Relaxed structures from a DFT study of the fcc Ir(111) / one sheet of graphene / fcc Ir(111) junction

They can include metastable forms and reference structures, such as a clean host or a free molecule. Learned potentials proposed many of the starting structures, and made any amorphous part.

The stack (C32Ir130), relaxed in r2SCAN+rVV10 under constraints:
162
Lattice="9.7968 0 0 -4.8984 8.4843 0 0 0 38" pbc="T T F"
Ir 5.652 0.218 6.5
Ir 3.014 0.87 6.5
Ir 0.377 1.523 6.5
Ir 7.536 2.175 6.5
Ir 4.898 2.828 6.5
Ir 2.261 3.481 6.5
Ir -0.377 4.133 6.5
Ir 6.782 4.786 6.5
Ir 4.145 5.439 6.5
Ir 1.507 6.091 6.5
Ir -1.13 6.744 6.5
Ir -3.768 7.397 6.5
Ir 3.391 8.049 6.5
Ir 1.507 0.435 8.711
Ir 8.666 1.088 8.711
Ir 6.029 1.74 8.711
Ir 3.391 2.393 8.711
Ir 0.754 3.046 8.711
Ir -1.884 3.698 8.711
Ir 5.275 4.351 8.711
Ir 2.638 5.004 8.711
Ir 0 5.656 8.711
Ir -2.638 6.309 8.711
Ir 4.522 6.961 8.711
Ir 1.884 7.614 8.711
Ir -0.754 8.267 8.711
Ir 0 0.009 10.902
Ir 7.152 0.658 10.906
Ir 4.522 1.304 10.909
Ir 1.888 1.966 10.913
Ir -0.755 2.617 10.91
Ir 6.403 3.263 10.909
Ir 3.769 3.907 10.897
Ir 1.128 4.563 10.888
Ir -1.504 5.222 10.903
Ir 5.655 5.872 10.903
Ir 3.009 6.52 10.9
Ir 0.381 7.179 10.898
Ir -2.252 7.839 10.904
Ir 5.662 0.213 13.144
Ir 0.383 1.529 13.131
Ir 7.533 2.183 13.134
Ir 4.891 2.825 13.142
Ir 2.251 3.461 13.139
Ir -0.38 4.128 13.113
Ir 6.78 4.795 13.113
Ir 4.144 5.415 13.088
Ir 1.503 6.094 13.089
Ir -1.135 6.762 13.113
Ir -3.754 7.412 13.084
Ir 3.386 8.047 13.081
Ir 3.022 0.867 13.157
Ir 2.603 4.968 15.23
Ir 0.014 5.655 15.219
Ir 4.528 6.926 15.166
Ir 8.639 1.067 15.251
Ir 6.025 1.78 15.327
Ir -1.907 3.774 15.312
Ir -2.595 6.407 15.324
Ir 1.528 0.499 15.353
Ir 3.385 2.374 15.395
Ir 0.644 3.063 15.412
Ir 5.22 4.317 15.386
Ir 1.921 7.564 15.426
Ir -0.634 8.26 15.383
C 6.078 6.22 17.315
C 4.803 6.933 17.265
C 8.476 0.614 17.383
C 6.061 4.778 17.359
C 4.81 8.373 17.368
C 1.149 0.605 17.523
C 6.037 1.962 17.526
C 7.351 4.071 17.464
C -2.496 6.92 17.476
C 2.316 8.338 17.453
C 3.571 2.04 17.628
C -0.021 2.743 17.632
C 4.842 4.113 17.63
C 2.337 6.922 17.57
C -0.143 8.34 17.625
C -2.546 8.366 17.606
C 3.604 6.236 17.655
C 8.508 1.98 17.894
C 7.277 2.67 17.894
C 6.022 0.547 17.967
C 3.543 0.603 18.018
C 4.851 2.704 18.023
C -1.313 4.808 17.957
C 1.111 1.952 18.133
C 2.385 2.712 18.133
C 3.683 4.885 18.084
C -1.339 6.235 18.053
C -0.118 6.964 18.132
C -0.08 4.105 18.194
C 2.411 4.131 18.241
C 1.184 6.281 18.21
C 1.161 4.854 18.268
Ir 7.808 2.186 19.991
Ir 5.961 0.292 20.196
Ir 3.263 0.797 20.233
Ir 5.115 2.829 20.216
Ir 4.322 5.463 20.198
Ir -0.947 6.742 20.165
Ir 0.65 1.506 20.252
Ir 2.506 3.43 20.261
Ir -0.172 4.108 20.34
Ir 6.986 4.785 20.34
Ir 1.684 6.171 20.311
Ir -3.574 7.375 20.36
Ir 3.644 8.061 20.352
Ir 6.265 1.751 22.431
Ir 5.488 4.353 22.447
Ir -0.515 8.261 22.436
Ir 1.745 0.436 22.494
Ir 8.881 1.098 22.466
Ir 3.623 2.379 22.458
Ir 0.983 3.041 22.482
Ir -1.662 3.681 22.474
Ir 2.856 4.998 22.48
Ir 0.215 5.67 22.5
Ir -2.41 6.306 22.498
Ir 4.739 6.962 22.501
Ir 2.103 7.624 22.479
Ir 5.871 0.219 24.691
Ir 3.237 0.872 24.696
Ir 0.601 1.526 24.695
Ir 7.757 2.172 24.68
Ir 5.125 2.832 24.688
Ir 2.49 3.482 24.694
Ir -0.154 4.132 24.695
Ir 7.002 4.785 24.7
Ir 4.369 5.441 24.695
Ir 1.729 6.094 24.7
Ir -0.913 6.749 24.694
Ir -3.546 7.398 24.706
Ir 3.613 8.049 24.707
Ir 0.222 0.001 26.878
Ir 7.381 0.654 26.878
Ir 4.744 1.306 26.878
Ir 2.106 1.959 26.878
Ir -0.531 2.611 26.878
Ir 6.628 3.264 26.878
Ir 3.99 3.917 26.878
Ir 1.353 4.569 26.878
Ir -1.285 5.222 26.878
Ir 5.874 5.875 26.878
Ir 3.237 6.527 26.878
Ir 0.599 7.18 26.878
Ir -2.039 7.833 26.878
Ir 1.729 0.436 29.088
Ir 8.889 1.089 29.088
Ir 6.251 1.741 29.088
Ir 3.613 2.394 29.088
Ir 0.976 3.047 29.088
Ir -1.662 3.699 29.088
Ir 5.497 4.352 29.088
Ir 2.86 5.004 29.088
Ir 0.222 5.657 29.088
Ir -2.415 6.31 29.088
Ir 4.744 6.962 29.088
Ir 2.106 7.615 29.088
Ir -0.531 8.268 29.088

One of the parted halves (C32Ir65), relaxed in r2SCAN+rVV10 with the first 26 atoms held:
97
Lattice="9.7968 0 0 -4.8984 8.4843 0 0 0 38" pbc="T T F"
Ir 5.652 0.218 6.5
Ir 3.014 0.87 6.5
Ir 0.377 1.523 6.5
Ir 7.536 2.175 6.5
Ir 4.898 2.828 6.5
Ir 2.261 3.481 6.5
Ir -0.377 4.133 6.5
Ir 6.782 4.786 6.5
Ir 4.145 5.439 6.5
Ir 1.507 6.091 6.5
Ir -1.13 6.744 6.5
Ir -3.768 7.397 6.5
Ir 3.391 8.049 6.5
Ir 1.507 0.435 8.711
Ir 8.666 1.088 8.711
Ir 6.029 1.74 8.711
Ir 3.391 2.393 8.711
Ir 0.754 3.046 8.711
Ir -1.884 3.698 8.711
Ir 5.275 4.351 8.711
Ir 2.638 5.004 8.711
Ir 0 5.656 8.711
Ir -2.638 6.309 8.711
Ir 4.522 6.961 8.711
Ir 1.884 7.614 8.711
Ir -0.754 8.267 8.711
Ir -0.001 0 10.911
Ir 7.158 0.653 10.912
Ir 4.521 1.306 10.912
Ir 1.883 1.958 10.912
Ir -0.755 2.611 10.912
Ir 6.405 3.264 10.912
Ir 3.767 3.916 10.912
Ir 1.13 4.569 10.912
Ir -1.508 5.221 10.912
Ir 5.651 5.874 10.911
Ir 3.014 6.527 10.911
Ir 0.376 7.18 10.912
Ir -2.262 7.832 10.912
Ir 5.651 0.218 13.119
Ir 3.012 0.871 13.119
Ir 0.375 1.523 13.119
Ir 7.534 2.176 13.119
Ir 4.897 2.829 13.12
Ir 2.259 3.481 13.119
Ir -0.379 4.134 13.118
Ir 6.78 4.787 13.119
Ir 4.143 5.44 13.119
Ir 1.506 6.092 13.118
Ir -1.132 6.745 13.118
Ir -3.77 7.398 13.118
Ir 3.39 8.05 13.118
Ir 1.505 0.436 15.288
Ir 8.663 1.088 15.287
Ir 6.028 1.741 15.288
Ir 3.389 2.391 15.287
Ir 0.749 3.045 15.284
Ir -1.887 3.702 15.284
Ir 5.274 4.352 15.287
Ir 2.636 4.999 15.284
Ir 0.001 5.656 15.282
Ir -2.636 6.313 15.285
Ir 4.522 6.96 15.287
Ir 1.886 7.611 15.285
Ir -0.751 8.267 15.286
C 1.115 0.604 18.743
C 3.563 0.603 18.749
C 8.462 0.604 18.745
C 3.564 2.018 18.743
C 6.013 2.018 18.741
C 4.788 2.725 18.744
C 4.788 4.139 18.746
C 4.788 6.967 18.743
C -2.559 8.38 18.749
C 4.789 8.381 18.744
C 6.013 0.603 18.751
C 1.115 2.019 18.76
C 8.463 2.019 18.758
C -0.109 2.725 18.774
C 2.339 2.726 18.761
C 7.239 2.725 18.757
C -0.109 4.139 18.795
C 2.339 4.14 18.775
C 7.239 4.138 18.767
C -1.334 4.845 18.789
C 1.114 4.846 18.795
C 3.563 4.846 18.76
C 6.014 4.845 18.754
C -1.334 6.259 18.783
C 1.114 6.26 18.789
C 3.563 6.26 18.758
C 6.013 6.259 18.752
C -2.559 6.966 18.759
C -0.111 6.966 18.783
C 2.338 6.966 18.767
C -0.11 8.38 18.758
C 2.339 8.381 18.753

One of the parted halves (Ir65), relaxed in r2SCAN+rVV10 with the first 26 atoms held:
65
Lattice="9.7968 0 0 -4.8984 8.4843 0 0 0 38" pbc="T T F"
Ir 5.653 0.22 26.912
Ir 3.015 0.872 26.912
Ir 0.378 1.525 26.912
Ir 7.537 2.177 26.912
Ir 4.899 2.83 26.912
Ir 2.261 3.483 26.912
Ir -0.376 4.135 26.912
Ir 6.783 4.788 26.912
Ir 4.146 5.441 26.912
Ir 1.508 6.093 26.912
Ir -1.13 6.746 26.912
Ir -3.767 7.399 26.912
Ir 3.392 8.051 26.912
Ir 1.508 0.437 29.123
Ir 8.667 1.09 29.123
Ir 6.029 1.742 29.123
Ir 3.392 2.395 29.123
Ir 0.754 3.048 29.123
Ir -1.883 3.7 29.123
Ir 5.276 4.353 29.123
Ir 2.638 5.006 29.123
Ir 0.001 5.658 29.123
Ir -2.637 6.311 29.123
Ir 4.522 6.963 29.123
Ir 1.885 7.616 29.123
Ir -0.753 8.269 29.123
Ir 5.658 0.223 20.337
Ir 3.02 0.875 20.336
Ir 0.382 1.528 20.337
Ir 7.542 2.18 20.337
Ir 4.904 2.833 20.337
Ir 2.266 3.485 20.337
Ir -0.37 4.139 20.337
Ir 6.788 4.791 20.337
Ir 4.15 5.443 20.337
Ir 1.513 6.096 20.337
Ir -1.125 6.748 20.337
Ir -3.762 7.401 20.338
Ir 3.397 8.054 20.337
Ir 1.514 0.44 22.502
Ir 8.673 1.092 22.502
Ir 6.035 1.744 22.502
Ir 3.397 2.397 22.502
Ir 0.759 3.05 22.503
Ir -1.878 3.702 22.502
Ir 5.282 4.355 22.502
Ir 2.644 5.007 22.501
Ir 0.007 5.661 22.502
Ir -2.631 6.313 22.502
Ir 4.527 6.965 22.502
Ir 1.89 7.618 22.502
Ir -0.748 8.271 22.502
Ir 0.004 0.003 24.711
Ir 7.163 0.656 24.711
Ir 4.525 1.308 24.711
Ir 1.888 1.961 24.711
Ir -0.75 2.614 24.712
Ir 6.409 3.266 24.711
Ir 3.772 3.919 24.711
Ir 1.134 4.572 24.712
Ir -1.503 5.225 24.711
Ir 5.655 5.877 24.711
Ir 3.018 6.529 24.711
Ir 0.38 7.183 24.711
Ir -2.257 7.835 24.711
